Relaxed crystal structures

Ni3CoO6 (R-3), relaxed in r2SCAN:
{"group": "R-3", "cell": {"a": 4.818, "c": 26.361}, "sites": [["Ni", "6c", 0, 0, 0.0741], ["Ni", "6c", 0, 0, 0.5732], ["Co", "6c", 0, 0, 0.1722], ["Ni", "6c", 0, 0, 0.6718], ["O", "18f", 0.9879, 0.6901, 0.1268], ["O", "18f", 0.9903, 0.6904, 0.6263]]}

NiCoO3 (P-1), relaxed in r2SCAN+U:
{"group": "P-1", "cell": {"a": 4.831, "b": 4.834, "c": 5.256, "alpha": 116.68, "beta": 90.55, "gamma": 119.33}, "sites": [["Ni", "2i", 0.1451, 0.2887, 0.4329], ["Co", "2i", 0.3361, 0.6853, 0.0255], ["O", "2i", 0.0633, 0.7866, 0.2311], ["O", "2i", 0.2759, 0.8204, 0.7637], ["O", "2i", 0.4497, 0.508, 0.2329]]}
